Relaxed surfaces of TiZrN4Zn2 (P3m1)

Miller indices refer to the conventional cell with roughly a = 3.2 Å, c = 10.4 Å. A slab's termination, or an adsorbate's site, needn't be the most stable one. Unless it was free, the lattice is the bulk crystal's, which may come from another functional.

A (01-12) slab (20 N, 5 Ti, 10 Zn and 5 Zr atoms), relaxed in PBEsol with the first 12 atoms held:
40
Lattice="3.1646 0 0 0 11.7569 0 0 0 25.6578" pbc="T T F"
Zn 1.582 8.684 10.823
Zn 0 2.689 10.884
N 0 11.666 12.349
N 1.582 5.668 12.412
Zr 0 7.001 12.742
Ti 1.582 1.105 12.752
N 1.582 8.642 12.91
N 0 2.647 12.971
Zn 0 9.962 13.247
Zn 1.582 3.966 13.309
N 1.582 1.187 14.774
N 0 6.945 14.837
N 1.582 3.134 7.379
Zr 0 4.326 7.804
N 0 9.231 7.815
Zn 1.582 1.367 7.951
N 1.582 6.042 8.018
Zn 0 7.335 7.983
Ti 1.582 10.25 8.175
N 0 0.166 8.315
N 0 4.378 9.921
N 1.582 10.452 10.102
Zr 1.582 5.779 10.176
Ti 0 11.726 10.255
N 0 7.361 10.594
N 1.582 1.444 10.763
Ti 0 2.327 14.945
Zr 1.582 8.261 15.147
N 1.582 3.928 15.356
N 0 9.916 15.478
Zn 0 5.25 15.639
Zn 1.582 11.258 15.648
N 0 2.496 17.243
Ti 1.582 3.688 17.238
N 1.582 8.3 17.452
Zr 0 9.697 17.559
N 0 5.175 17.702
Zn 0 0.72 17.83
Zn 1.582 6.405 17.818
N 1.582 11.246 17.846

A (11-20) slab (28 N, 7 Ti, 14 Zn and 7 Zr atoms), relaxed in PBEsol with the first 24 atoms held:
56
Lattice="5.4812 0 0 0 10.401 0 0 0 24.4937" pbc="T T F"
N 1.827 1.066 10.665
Zn 3.654 2.076 10.665
N 3.654 3.999 10.665
Zr 0 5.025 10.665
N 1.827 6.398 10.665
Zn 3.654 7.409 10.665
N 3.654 9.335 10.665
Ti 0 10.205 10.665
N 4.568 1.066 12.247
Zn 0.914 2.076 12.247
N 0.914 3.999 12.247
Zr 2.741 5.025 12.247
N 4.568 6.398 12.247
Zn 0.914 7.409 12.247
N 0.914 9.335 12.247
Ti 2.741 10.205 12.247
N 1.827 1.066 13.829
Zn 3.654 2.076 13.829
N 3.654 3.999 13.829
Zr 0 5.025 13.829
N 1.827 6.398 13.829
Zn 3.654 7.409 13.829
N 3.654 9.335 13.829
Ti 0 10.205 13.829
Zn 2.892 2.438 7.307
N 3.798 4.034 7.316
Zn 3.013 7.773 7.435
Zr 0.003 5.21 7.517
N 1.725 6.442 7.488
N 1.683 1.067 7.622
N 3.875 9.391 7.581
Ti 0.037 10.392 7.868
N 0.889 4.074 8.933
Zr 2.793 5.019 8.894
N 4.564 6.335 8.998
Ti 2.833 10.243 8.976
N 4.598 1.043 9.149
Zn 0.846 7.41 9.108
N 0.952 9.33 9.127
Zn 0.877 2.163 9.192
N 4.598 1.043 15.344
Zn 0.877 2.163 15.301
Zn 0.846 7.41 15.385
N 0.952 9.33 15.367
N 4.564 6.335 15.496
Ti 2.833 10.243 15.517
N 0.889 4.074 15.561
Zr 2.793 5.019 15.599
Ti 0.037 10.392 16.626
N 1.683 1.067 16.872
N 3.875 9.391 16.912
Zr 0.003 5.21 16.977
N 1.725 6.442 17.006
Zn 3.013 7.773 17.059
Zn 2.892 2.438 17.187
N 3.798 4.034 17.178

A (01-14) slab (24 N, 6 Ti, 12 Zn and 6 Zr atoms), relaxed in PBEsol with the first 16 atoms held:
48
Lattice="3.1646 0 0 0 15.1114 0 0 0 25.0188" pbc="T T F"
Zn 0 10.401 11.273
Zn 0 2.754 11.369
N 1.582 9.043 11.377
N 1.582 1.397 11.472
Zr 0 7.435 11.745
N 1.582 13.715 11.762
Ti 0 14.977 11.759
N 1.582 6.066 11.86
Zn 1.582 12.389 13.159
Zn 1.582 4.743 13.255
N 0 11.031 13.263
N 0 3.385 13.359
N 0 0.592 13.648
Ti 1.582 1.853 13.646
Zr 1.582 9.423 13.631
N 0 8.054 13.746
N 1.582 4.969 7.53
Zn 0 6.12 7.563
N 1.582 12.71 7.806
Zn 0 13.857 7.75
N 1.582 1.998 7.916
Zr 0 3.261 7.895
N 1.582 9.997 8.19
Ti 0 11.09 8.197
Zn 1.582 8.409 9.27
Zn 1.582 0.835 9.426
N 0 7.006 9.434
N 0 14.6 9.657
N 0 3.977 9.877
Zr 1.582 5.361 9.854
Ti 1.582 13.053 9.925
N 0 11.812 9.998
Zn 0 14.381 15.04
Zn 0 6.715 15.077
N 1.582 5.343 15.178
N 1.582 13.036 15.254
N 1.582 2.538 15.529
Ti 0 3.725 15.528
N 1.582 10 15.711
Zr 0 11.378 15.709
Zn 1.582 1.148 16.808
Zn 1.582 8.426 16.819
N 0 0.016 17.114
Ti 1.582 5.659 17.064
N 0 7.227 17.065
N 0 4.507 17.273
Zr 1.582 13.528 17.345
N 0 12.234 17.563

A (01-13) slab (20 N, 5 Ti, 10 Zn and 5 Zr atoms), relaxed in PBEsol with the first 16 atoms held:
40
Lattice="3.1646 0 0 -1.5823 13.2581 0 0 0 24.8397" pbc="T T F"
N 0 4.271 10.809
N 0 7.286 10.755
Zn 1.582 8.645 10.844
Zr 1.582 5.641 10.89
N 0 11.856 11.8
N 1.582 1.403 11.911
Zn 0 2.762 12.002
Ti 1.582 13.105 11.977
N 1.582 8.985 12.905
N 1.582 5.97 12.959
Zr 0 7.341 13.04
Zn 0 10.344 12.994
N 0 0.297 13.95
Ti 1.582 1.546 14.127
N 0 3.103 14.061
Zn 1.582 4.461 14.151
N 0 8.683 7.777
N 0 11.453 7.778
Ti 1.582 9.743 7.911
Zn 1.582 12.591 7.872
N 1.582 2.594 8.538
Zn 0 6.861 8.475
N 1.582 5.544 8.627
Zr 0 3.885 8.711
Zn 1.582 1.158 9.745
N 1.582 10.237 9.802
Ti 0 11.445 9.876
N 1.582 13.063 9.883
Zn 1.582 12.049 15.132
N 0 7.66 15.213
N 0 10.716 15.17
Zr 1.582 9.017 15.361
Ti 0 3.266 15.977
N 1.582 2.046 16.118
Zn 0 5.989 16.081
N 1.582 4.739 16.188
Zn 1.582 0.417 17.079
N 1.582 9.6 17.339
Zr 0 10.901 17.305
N 1.582 12.535 17.288
